Relaxed structures from a DFT study of these cases:
- an O vacancy with added F near the interface of amorphous HfO2 on amorphous InGa3Zn2O8
- an O vacancy near the interface of amorphous HfO2 on amorphous InGa3Zn2O8

They can include metastable forms and reference structures, such as a clean host or a free molecule. Learned potentials proposed many of the starting structures, and made any amorphous part.

A periodic cell (FGa30Hf40In10O160Zn20, net moment 1 μB), relaxed in r2SCAN:
261
Lattice="11 0 0 0 11 0 0 0 25.96" pbc="T T T"
O 6.332 8.397 0.012
Ga 0.885 4.841 0.213
O 0.629 1.293 0.328
Ga 1.849 9.297 0.559
O 4.309 10.964 0.637
O 4.549 5.726 0.725
O 0.651 7.927 0.775
O 3.502 8.438 0.9
Zn 4.768 1.868 0.964
O 10.287 5.807 0.978
In 9.71 2.432 1.064
O 7.707 9.944 1.378
O 1.855 5.464 1.713
O 7.199 5.854 1.719
Zn 7.276 0.845 1.75
Zn 7.102 7.944 1.79
In 9.795 9.818 1.865
O 1.04 10.321 1.918
Ga 1.393 1.266 2.09
O 6.21 2.601 2.148
Zn 5.727 4.558 2.082
Ga 4.528 9.754 2.077
O 3.153 1.994 2.152
Ga 0.532 6.744 2.291
O 9.08 7.765 2.334
O 0.586 2.997 2.364
In 3.493 6.743 2.438
O 9.354 0.866 2.471
Ga 8.917 5.585 2.533
O 8.897 3.701 2.555
Zn 2.654 3.803 2.699
O 5.247 8.057 2.861
O 5.776 0.04 2.991
O 1.731 7.845 3.157
O 4.256 4.877 3.373
O 3.358 10.148 3.455
Zn 7.556 2.849 3.627
O 10.61 5.766 3.579
Zn 4.057 0.993 3.683
Ga 1.528 9.653 3.729
Ga 0.184 4.034 3.874
O 1.186 0.731 4.045
O 10.309 9.635 4.006
O 8.186 6.034 4.287
In 10.095 0.793 4.504
In 9.069 7.932 4.492
Ga 6.752 10.626 4.475
O 1.916 4.216 4.564
Ga 5.455 7.858 4.711
O 7.11 8.862 4.694
O 8.023 0.957 4.932
O 3.477 6.871 4.871
O 10.251 2.947 5.03
O 6.615 3.54 5.103
O 3.703 1.957 5.248
Ga 3.476 5.022 5.156
Ga 7.226 5.173 5.55
O 1.637 9.307 5.59
O 5.9 6.413 5.717
O 5.878 0.214 5.984
In 1.917 1.249 5.998
Ga 2.761 7.997 6.115
Zn 5.075 2.88 6.168
O 4.576 8.673 6.337
O 10.828 0.321 6.545
O 9.748 7.882 6.455
Zn 0.018 9.31 6.658
Ga 7.462 1.092 6.764
Ga 10.448 3.382 6.8
O 4.082 4.504 6.836
Ga 4.739 10.36 7.116
O 1.067 2.647 7.306
O 10.537 5.128 7.296
O 7.947 5.171 7.272
O 3.037 0.022 7.382
Zn 5.661 7.216 7.41
O 6.318 2.303 7.572
O 9.095 2.295 7.565
Ga 9.127 6.598 7.619
O 2.034 7.404 7.695
O 8.321 10.735 7.773
Ga 9.94 0.603 8.202
O 7.413 7.626 8.221
Zn 0.932 5.861 8.276
O 0.38 9.816 8.642
O 5.78 10.377 8.622
In 7.702 3.587 8.675
Ga 4.212 4.65 8.767
Ga 7.455 9.398 8.847
O 4.551 6.639 8.876
Ga 2.186 10.332 8.873
Zn 1.771 2.647 9.017
O 3.77 2.856 9.145
Zn 5.459 1.547 9.181
O 10.205 6.89 9.211
Ga 2.856 7.378 9.427
O 3.462 9.167 9.514
O 6.014 4.601 9.568
O 2.376 5.449 9.591
O 1.945 0.761 9.96
O 9.918 0.999 10.031
Ga 10.717 8.686 10.004
O 7.174 2.042 10.088
O 8.941 9.323 10.119
In 6.344 6.612 10.172
O 8.857 4.155 10.449
O 6.426 8.799 10.475
O 1.349 7.834 10.576
Ga 4.872 9.879 10.611
Ga 9.563 5.861 10.683
O 4.832 0.699 10.772
O 1.155 3.125 10.77
Ga 8.311 0.919 10.995
Zn 0.493 0.444 11.145
In 3.302 1.983 11.206
O 8.158 6.852 11.192
Ga 1.86 4.805 11.402
Zn 7.228 3.47 11.566
O 3.539 4.004 11.699
O 10.988 5.297 11.676
Ga 7.95 8.802 11.683
O 5.095 6.617 11.844
O 0.078 9.599 11.829
In 10.29 3.127 12.031
O 7.681 10.676 12.189
O 4.473 9.325 12.309
O 8.369 2.091 12.487
Ga 1.142 8.034 12.462
Ga 4.735 5.023 12.559
O 0.003 1.281 12.832
O 2.103 6.302 12.807
O 2.816 0.913 12.928
O 6.203 4.032 13.015
Zn 5.671 8.029 13.097
O 1.276 3.7 13.371
O 10.588 7.401 13.352
O 7.569 8.244 13.379
Zn 10.364 10.402 13.448
Zn 3.429 10.178 13.563
O 9.689 4.209 13.794
Hf 0.24 5.515 13.861
O 2.102 8.614 14.007
Hf 7.421 0.835 14.063
Hf 1.592 1.927 14.134
O 4.259 5.222 14.391
Zn 8.953 7.478 14.499
Hf 3.136 6.923 14.707
O 8.91 10.704 14.705
O 5.754 1.984 14.816
O 4.902 7.9 14.875
O 0.482 10.753 15.045
Hf 5.67 3.974 15.099
O 6.134 10.583 15.18
O 8.493 2.164 15.322
O 1.633 5.675 15.368
O 3.089 2.411 15.504
O 3.266 10.545 15.454
O 7.255 5.063 15.6
O 10.047 6.001 15.576
O 0.467 2.143 15.811
Hf 9.091 4.149 15.793
Hf 9.924 0.872 16.098
O 7.989 7.929 16.113
Hf 4.622 0.875 16.189
Hf 6.164 8.805 16.235
Hf 1.521 9.469 16.187
O 2.662 7.699 16.598
O 10.932 8.166 16.759
O 10.947 4.17 17.001
O 5.412 3.893 17.092
Hf 0.681 6.275 17.082
Hf 1.845 3.05 17.15
O 4.552 9.819 17.303
O 5.469 7.204 17.501
O 9.832 10.432 17.521
O 5.93 1.061 17.734
O 8.435 4.316 17.71
Hf 6.816 5.603 17.842
Hf 9.023 8.526 17.782
O 1.822 10.471 17.777
O 3.48 1.897 17.923
O 9.518 1.901 17.866
O 7.228 9.605 17.912
O 2.164 4.876 18.03
Hf 3.792 8.068 18.524
O 0.991 2.054 18.658
O 8.187 6.861 18.7
Hf 5.271 2.787 18.861
Hf 10.095 3.69 18.876
O 10.742 5.811 18.886
O 1.69 7.554 18.979
Hf 9.917 0.48 19.264
Hf 2.525 0.613 19.349
Hf 6.32 10.819 19.344
O 6.063 4.748 19.46
O 10.11 8.48 19.557
O 3.842 6.444 19.718
O 5.215 9.078 19.751
O 6.901 2.06 19.858
Hf 1.764 5.668 19.937
O 4.57 0.896 20.033
O 2.876 9.603 20.031
O 8.832 4.556 20.226
O 8.294 10.687 20.152
O 0.603 10.931 20.193
O 0.641 3.999 20.41
Hf 9.459 6.513 20.44
O 9.731 2.135 20.489
O 4.194 3.432 20.467
Hf 0.933 8.847 20.507
O 2.307 1.701 21.16
Hf 4.757 5.319 21.228
Hf 7.649 3.259 21.275
O 0.414 6.844 21.26
O 8.067 7.744 21.32
Hf 0.479 2.326 21.537
F 6.356 10.183 21.625
Hf 4.282 9.053 21.694
O 2.653 5.581 21.76
Hf 4.186 2.007 22.02
O 6.661 4.906 22.003
O 5.33 7.218 22.016
O 10.415 9.509 22.033
Hf 8.365 9.63 21.966
O 2.342 8.403 22.118
O 9.159 5.725 22.438
O 6.204 2.155 22.522
O 4.079 10.928 22.462
O 4.244 3.991 22.926
Hf 7.28 6.68 22.936
O 8.68 2.846 22.978
Hf 1.645 6.745 23.083
O 0.49 0.949 23.237
O 0.445 3.492 23.15
O 7.497 8.653 23.615
O 8.829 10.795 23.613
Hf 9.627 4.422 23.929
Hf 10.83 10.171 23.891
O 3.198 1.701 24.043
O 0.343 8.177 23.987
O 4.363 8.914 23.964
Hf 7.097 2.182 24.399
O 3.131 6.37 24.406
O 0.34 5.778 24.535
O 5.844 5.967 24.468
Hf 3.962 10.822 24.515
O 6.088 0.266 24.628
Hf 1.289 2.219 24.651
O 8.564 6.382 24.73
Hf 4.161 4.493 24.813
O 1.925 10.219 24.937
O 8.064 3.835 25.177
Hf 7.564 9.996 25.216
Hf 4.686 7.476 25.317
O 5.433 2.99 25.403
Hf 10.209 7.337 25.424
O 10.693 3.495 25.542
O 2.356 3.832 25.491
O 9.692 9.402 25.616
Zn 7.206 5.426 25.827
O 8.171 1.201 25.905

A periodic cell (FGa30Hf40In10O160Zn20, charge -1), relaxed in r2SCAN:
261
Lattice="11 0 0 0 11 0 0 0 25.96" pbc="T T T"
O 6.317 8.405 0.029
Ga 0.882 4.851 0.213
O 0.617 1.3 0.327
Ga 1.842 9.302 0.558
O 4.301 10.979 0.648
O 4.533 5.737 0.748
O 0.646 7.932 0.77
O 3.495 8.448 0.91
Zn 4.761 1.884 0.96
O 10.279 5.818 0.983
In 9.688 2.45 1.052
O 7.698 9.95 1.393
Zn 7.267 0.858 1.749
O 1.845 5.478 1.718
O 7.194 5.866 1.724
Zn 7.098 7.952 1.795
In 9.788 9.835 1.863
O 1.035 10.332 1.917
Ga 1.383 1.284 2.082
Zn 5.71 4.576 2.078
Ga 4.524 9.767 2.079
O 3.146 2.01 2.151
O 6.199 2.62 2.155
Ga 0.521 6.759 2.289
O 9.079 7.777 2.342
O 0.577 3.015 2.359
In 3.483 6.759 2.447
O 9.35 0.885 2.47
Ga 8.911 5.603 2.539
O 8.893 3.718 2.56
Zn 2.644 3.819 2.695
O 5.244 8.074 2.867
O 5.772 0.06 2.993
O 1.717 7.862 3.159
O 4.244 4.89 3.381
O 3.356 10.165 3.458
Zn 7.545 2.875 3.629
O 10.603 5.784 3.584
Zn 4.052 1.015 3.682
Ga 1.522 9.674 3.723
Ga 0.171 4.049 3.868
O 1.184 0.757 4.038
O 10.301 9.66 4.004
O 8.179 6.056 4.295
In 10.095 0.817 4.5
In 9.068 7.953 4.495
Ga 6.754 10.658 4.476
O 1.902 4.227 4.563
Ga 5.459 7.885 4.712
O 7.112 8.893 4.699
O 8.027 0.988 4.931
O 3.469 6.888 4.87
O 10.236 2.971 5.03
O 6.612 3.566 5.11
O 3.703 1.986 5.245
Ga 3.46 5.039 5.152
Ga 7.222 5.197 5.564
O 1.629 9.336 5.58
O 5.902 6.446 5.726
O 5.879 0.262 5.976
In 1.911 1.289 5.992
Ga 2.756 8.028 6.102
Zn 5.072 2.906 6.179
O 4.57 8.708 6.317
O 10.833 0.358 6.542
O 9.749 7.914 6.455
Zn 0.019 9.343 6.66
Ga 7.479 1.131 6.766
Ga 10.433 3.417 6.799
O 4.078 4.538 6.825
Ga 4.734 10.397 7.095
O 1.061 2.692 7.293
O 7.95 5.193 7.282
O 10.534 5.167 7.28
O 3.031 0.053 7.368
Zn 5.652 7.26 7.412
O 6.331 2.336 7.577
O 9.098 2.326 7.584
Ga 9.122 6.63 7.621
O 2.017 7.456 7.682
O 8.337 10.772 7.772
Ga 9.961 0.628 8.219
O 7.415 7.662 8.205
Zn 0.914 5.91 8.273
O 0.373 9.864 8.638
O 5.793 10.401 8.583
In 7.696 3.622 8.714
Ga 4.198 4.7 8.756
Ga 7.454 9.432 8.833
O 4.536 6.697 8.874
Ga 2.184 10.388 8.874
Zn 1.734 2.704 9.013
O 3.753 2.903 9.105
Zn 5.507 1.541 9.162
O 10.202 6.924 9.209
Ga 2.84 7.431 9.412
O 5.992 4.653 9.525
O 3.455 9.216 9.51
O 2.361 5.504 9.568
O 1.935 0.823 9.944
Ga 10.711 8.737 10.011
O 9.949 1.027 10.051
O 7.183 2.079 10.124
O 8.934 9.374 10.111
In 6.348 6.644 10.158
O 8.824 4.194 10.485
O 6.417 8.835 10.454
O 1.346 7.89 10.569
Ga 4.865 9.903 10.622
O 4.822 0.718 10.715
Ga 9.558 5.887 10.69
O 1.149 3.194 10.765
Ga 8.334 0.943 10.995
In 3.35 2.087 11.126
Zn 0.543 0.506 11.201
O 8.162 6.904 11.166
Ga 1.855 4.888 11.397
Zn 7.295 3.485 11.68
O 3.54 4.104 11.659
O 10.987 5.357 11.675
Ga 7.935 8.845 11.671
O 0.072 9.646 11.819
O 5.181 6.631 11.871
In 10.368 3.124 12.105
O 7.643 10.717 12.176
O 4.479 9.364 12.323
O 8.458 2.081 12.506
Ga 1.149 8.092 12.469
Ga 4.792 5.033 12.56
O 2.923 1.066 12.85
O 2.086 6.37 12.788
O 0.132 1.291 12.933
O 6.089 3.852 13.064
Zn 5.684 8.072 13.13
O 1.245 3.761 13.373
O 10.598 7.465 13.373
O 7.587 8.281 13.361
Zn 3.435 10.287 13.535
Zn 10.351 10.438 13.451
O 9.624 4.286 13.742
Hf 0.21 5.561 13.861
O 2.142 8.682 13.994
Hf 7.428 0.857 14.079
Hf 1.827 2.049 14.169
O 4.257 5.306 14.338
Zn 8.987 7.588 14.502
Hf 3.137 6.967 14.684
O 8.862 10.716 14.712
O 5.77 1.893 14.936
O 4.901 7.928 14.886
O 0.287 10.52 15.128
Hf 5.355 3.838 15.196
O 6.152 10.492 15.192
O 8.579 2.17 15.31
O 1.623 5.725 15.331
O 3.031 10.934 15.323
O 3.234 2.904 15.431
O 7.073 4.94 15.621
O 10.023 5.994 15.583
Hf 8.942 4.194 15.72
O 0.714 1.943 15.849
Hf 9.984 0.847 16.1
O 8.007 7.876 16.118
Hf 1.591 9.495 16.16
Hf 4.713 0.615 16.261
Hf 6.166 8.728 16.307
O 2.684 7.712 16.588
O 10.962 8.152 16.782
O 10.983 4.106 16.934
Hf 0.675 6.263 17.052
Hf 1.916 3.096 17.154
O 5.349 3.913 17.199
O 4.637 9.765 17.333
O 5.47 7.147 17.532
O 9.786 10.422 17.539
O 8.457 4.303 17.684
O 6.006 1.028 17.784
O 3.51 1.815 17.829
Hf 9.065 8.481 17.776
O 1.864 10.435 17.798
O 9.595 1.873 17.877
Hf 6.793 5.542 17.859
O 2.17 4.923 18.021
O 7.27 9.523 17.959
Hf 3.807 8.107 18.541
O 1.084 2.127 18.702
O 8.19 6.822 18.707
Hf 10.139 3.674 18.828
Hf 5.284 2.72 18.888
O 10.752 5.806 18.858
O 1.714 7.581 19.008
Hf 9.859 0.443 19.289
Hf 2.517 0.625 19.328
Hf 6.288 10.708 19.335
O 6.112 4.693 19.523
O 10.107 8.469 19.572
O 3.853 6.433 19.723
O 5.218 8.999 19.842
O 6.915 2.048 19.895
Hf 1.773 5.692 19.931
O 4.559 0.88 20.025
O 2.882 9.621 20.068
O 8.865 4.535 20.202
O 8.245 10.658 20.185
O 0.582 10.927 20.154
O 0.644 4.024 20.417
Hf 9.456 6.497 20.423
O 9.743 2.124 20.485
O 4.174 3.411 20.462
Hf 0.939 8.857 20.509
O 2.301 1.672 21.187
Hf 4.754 5.307 21.225
Hf 7.654 3.282 21.254
O 0.411 6.845 21.259
O 8.067 7.728 21.337
Hf 0.486 2.342 21.515
Hf 4.279 9.039 21.722
F 6.337 10.165 21.679
O 2.65 5.583 21.764
Hf 4.18 1.995 22.02
O 6.652 4.898 22.036
O 10.403 9.53 22.034
Hf 8.348 9.614 21.983
O 5.318 7.186 22.064
O 2.329 8.403 22.138
O 9.152 5.703 22.431
O 6.189 2.155 22.536
O 4.073 10.927 22.48
O 4.226 3.983 22.928
Hf 7.268 6.667 22.94
O 8.667 2.846 22.98
O 0.44 3.496 23.15
Hf 1.634 6.742 23.077
O 0.475 0.957 23.242
O 7.493 8.64 23.641
O 8.812 10.794 23.627
Hf 9.624 4.415 23.921
Hf 10.816 10.181 23.89
O 0.322 8.181 23.982
O 4.355 8.915 23.989
O 3.191 1.705 24.06
Hf 7.093 2.18 24.388
O 3.124 6.37 24.413
O 0.336 5.784 24.54
O 5.839 5.955 24.5
Hf 3.954 10.826 24.522
O 6.081 0.268 24.641
Hf 1.281 2.224 24.645
O 8.562 6.367 24.73
Hf 4.154 4.493 24.806
O 1.916 10.223 24.94
O 8.074 3.818 25.196
Hf 7.553 9.996 25.226
Hf 4.679 7.47 25.326
O 5.432 2.999 25.406
Hf 10.198 7.341 25.42
O 10.694 3.504 25.544
O 2.351 3.836 25.5
O 9.683 9.406 25.628
Zn 7.213 5.409 25.835
O 8.162 1.198 25.913

A periodic cell (FGa30Hf40In10O160Zn20, charge -1), relaxed in r2SCAN:
261
Lattice="11 0 0 0 11 0 0 0 25.96" pbc="T T T"
Ga 0.903 4.857 0.183
O 0.655 1.317 0.364
Ga 1.854 9.326 0.539
O 4.326 0 0.648
O 4.551 5.771 0.74
O 0.708 7.914 0.746
O 3.517 8.473 0.913
Zn 4.765 1.907 0.976
O 10.28 5.819 0.969
In 9.746 2.445 1.088
O 7.679 9.965 1.352
Zn 7.271 0.863 1.716
O 1.856 5.464 1.703
O 7.207 5.874 1.714
Zn 7.106 7.969 1.791
In 9.778 9.838 1.849
O 1.044 10.322 1.923
Zn 5.723 4.585 2.048
Ga 1.408 1.268 2.114
Ga 4.525 9.776 2.084
O 3.162 2.008 2.178
O 6.21 2.627 2.154
Ga 0.539 6.752 2.271
O 9.083 7.787 2.337
O 0.594 3 2.393
In 3.495 6.761 2.436
O 9.357 0.87 2.488
Ga 8.922 5.6 2.519
O 8.913 3.717 2.569
Zn 2.648 3.822 2.699
O 5.253 8.076 2.87
O 5.778 0.06 2.997
O 1.731 7.84 3.165
O 4.258 4.891 3.374
O 3.357 10.159 3.467
Zn 7.552 2.869 3.615
O 10.615 5.786 3.571
Zn 4.068 1.005 3.698
Ga 1.522 9.649 3.728
Ga 0.18 4.053 3.882
O 10.32 9.641 4.005
O 1.19 0.732 4.059
O 8.194 6.043 4.284
In 10.099 0.798 4.508
In 9.085 7.938 4.488
Ga 6.763 10.633 4.469
O 1.914 4.239 4.572
Ga 5.463 7.867 4.714
O 7.122 8.87 4.699
O 8.031 0.957 4.945
O 3.484 6.884 4.883
O 10.254 2.957 5.037
O 6.626 3.544 5.109
Ga 3.48 5.036 5.154
O 3.704 1.956 5.268
Ga 7.234 5.181 5.543
O 1.64 9.309 5.596
O 5.909 6.42 5.718
O 5.879 0.215 5.979
In 1.921 1.233 6.009
Ga 2.768 8.005 6.13
Zn 5.077 2.894 6.167
O 4.585 8.674 6.348
O 9.752 7.887 6.457
O 10.83 0.319 6.557
Zn 0.025 9.311 6.671
Ga 7.456 1.087 6.766
Ga 10.46 3.389 6.805
O 4.085 4.516 6.838
Ga 4.75 10.362 7.118
O 1.078 2.647 7.303
O 10.546 5.135 7.299
O 7.951 5.181 7.269
O 3.043 0.007 7.394
Zn 5.666 7.214 7.415
O 6.317 2.306 7.568
O 9.102 2.302 7.565
Ga 9.129 6.607 7.622
O 2.043 7.418 7.716
O 8.319 10.736 7.78
Ga 9.932 0.614 8.203
O 7.412 7.634 8.23
Zn 0.938 5.868 8.287
O 5.784 10.392 8.624
In 7.701 3.59 8.66
O 0.394 9.804 8.656
Ga 4.209 4.651 8.772
O 4.551 6.639 8.879
Ga 7.452 9.404 8.864
Ga 2.2 10.319 8.891
Zn 1.779 2.642 9.014
O 3.776 2.854 9.148
Zn 5.46 1.531 9.178
O 10.207 6.893 9.211
Ga 2.859 7.375 9.459
O 6.018 4.604 9.572
O 2.376 5.451 9.603
O 3.471 9.164 9.561
O 1.952 0.76 9.959
O 9.912 0.986 10.031
Ga 10.723 8.682 10.018
O 7.187 2.023 10.061
O 8.945 9.311 10.134
In 6.326 6.623 10.188
O 8.868 4.152 10.425
O 6.426 8.815 10.489
O 1.345 7.832 10.604
O 1.127 3.128 10.743
Ga 9.557 5.862 10.676
Ga 4.869 9.884 10.669
O 4.842 0.709 10.787
Ga 8.31 0.911 11.008
Zn 0.497 0.435 11.135
In 3.302 1.984 11.22
O 8.146 6.843 11.187
Ga 1.836 4.781 11.42
Zn 7.199 3.454 11.514
O 3.537 4.013 11.691
O 10.977 5.318 11.678
Ga 7.955 8.781 11.702
O 5.044 6.689 11.836
O 0.079 9.595 11.853
In 10.249 3.143 12.012
O 7.692 10.656 12.2
O 4.498 9.377 12.378
O 8.316 2.094 12.483
Ga 4.713 5.074 12.527
Ga 1.122 8.03 12.501
O 10.927 1.277 12.783
O 2.104 6.313 12.828
O 2.755 0.909 12.909
O 6.242 4.158 12.928
Zn 5.672 8.056 13.166
O 1.258 3.697 13.306
O 10.566 7.389 13.395
O 7.581 8.214 13.397
Zn 10.349 10.404 13.455
Zn 3.437 10.202 13.647
O 9.684 4.2 13.793
Hf 0.241 5.507 13.873
Hf 7.372 0.793 14.068
Hf 1.495 1.9 14.097
O 2.071 8.62 14.064
O 4.313 5.248 14.375
O 5.677 2.03 14.644
Zn 8.893 7.388 14.57
Hf 3.156 6.923 14.715
O 8.906 10.669 14.713
O 4.886 7.951 14.928
Hf 5.788 4.025 15.008
O 0.556 10.878 15.022
O 6.077 10.612 15.203
O 8.391 2.123 15.322
O 1.652 5.649 15.377
O 2.936 2.398 15.488
O 3.28 10.565 15.535
O 7.379 5.049 15.558
O 10.081 5.923 15.609
O 0.242 2.306 15.68
Hf 9.185 4.03 15.819
Hf 9.904 0.86 16.078
Hf 4.571 1.005 16.079
O 7.938 7.811 16.205
Hf 1.511 9.486 16.18
Hf 6.159 8.856 16.382
O 2.66 7.692 16.587
O 10.949 8.101 16.694
O 5.406 3.913 16.961
Hf 1.797 3.015 17.139
O 10.966 4.141 17.097
Hf 0.678 6.221 17.097
O 10.242 10.39 17.439
O 5.454 7.183 17.488
O 5.916 1.198 17.561
O 8.452 4.304 17.704
O 7.496 9.796 17.691
O 9.499 1.849 17.85
Hf 6.88 5.673 17.752
Hf 9.119 8.55 17.784
O 3.484 1.907 17.877
O 4.974 9.692 17.915
O 2.183 10.092 17.892
O 2.202 4.828 18.013
Hf 3.688 8.085 18.417
O 1.029 1.764 18.506
O 8.217 6.89 18.706
Hf 5.287 2.856 18.762
Hf 10.026 3.66 18.926
O 10.745 5.757 18.921
O 1.666 7.502 18.968
Hf 10.14 0.434 19.196
Hf 6.45 10.921 19.157
Hf 2.701 0.515 19.31
O 6.032 4.818 19.324
O 10.205 8.385 19.521
O 6.938 2.099 19.707
O 3.859 6.489 19.666
O 8.489 10.543 19.827
Hf 1.794 5.624 19.924
O 4.644 0.948 19.971
O 3.276 9.423 20.082
O 0.82 10.788 20.148
O 0.73 3.893 20.313
O 8.822 4.489 20.291
O 4.213 3.458 20.413
O 9.845 2.059 20.467
Hf 9.462 6.504 20.455
Hf 0.986 8.775 20.512
O 6.152 9.72 20.835
O 2.356 1.639 21.109
Hf 4.806 5.33 21.136
Hf 7.665 3.077 21.322
O 0.43 6.795 21.272
O 8.127 7.763 21.322
Hf 0.548 2.304 21.547
O 2.684 5.621 21.726
F 7.743 0.8 21.776
Hf 4.434 9.071 21.819
Hf 8.172 9.789 21.833
O 6.7 4.918 21.911
O 10.326 9.561 21.921
Hf 4.203 2.045 21.985
O 5.331 7.195 21.994
O 2.304 8.459 22.161
O 9.181 5.732 22.455
O 4.286 10.993 22.503
O 6.134 2.374 22.613
O 4.184 4.023 22.883
Hf 7.276 6.714 22.873
O 8.732 2.84 23.037
O 0.481 3.497 23.133
Hf 1.658 6.77 23.061
O 0.497 0.944 23.227
O 7.221 8.773 23.46
O 8.841 10.669 23.678
Hf 10.777 10.141 23.772
Hf 9.649 4.44 23.913
O 0.302 8.172 23.94
O 3.186 1.721 24.013
O 4.331 8.946 23.998
Hf 7.113 2.251 24.441
O 5.814 5.971 24.441
O 3.125 6.386 24.414
O 0.349 5.787 24.527
Hf 3.973 10.877 24.535
O 6.127 0.322 24.678
Hf 1.286 2.208 24.659
O 8.521 6.558 24.699
Hf 4.157 4.51 24.755
O 1.96 10.261 24.938
O 8.05 3.954 25.142
Hf 7.549 9.961 25.163
Hf 4.681 7.475 25.327
O 5.421 3.034 25.427
Hf 10.218 7.359 25.422
O 10.703 3.502 25.538
O 2.364 3.83 25.479
O 9.691 9.379 25.649
Zn 7.207 5.547 25.796
O 8.211 1.303 25.935
O 6.363 8.347 25.949
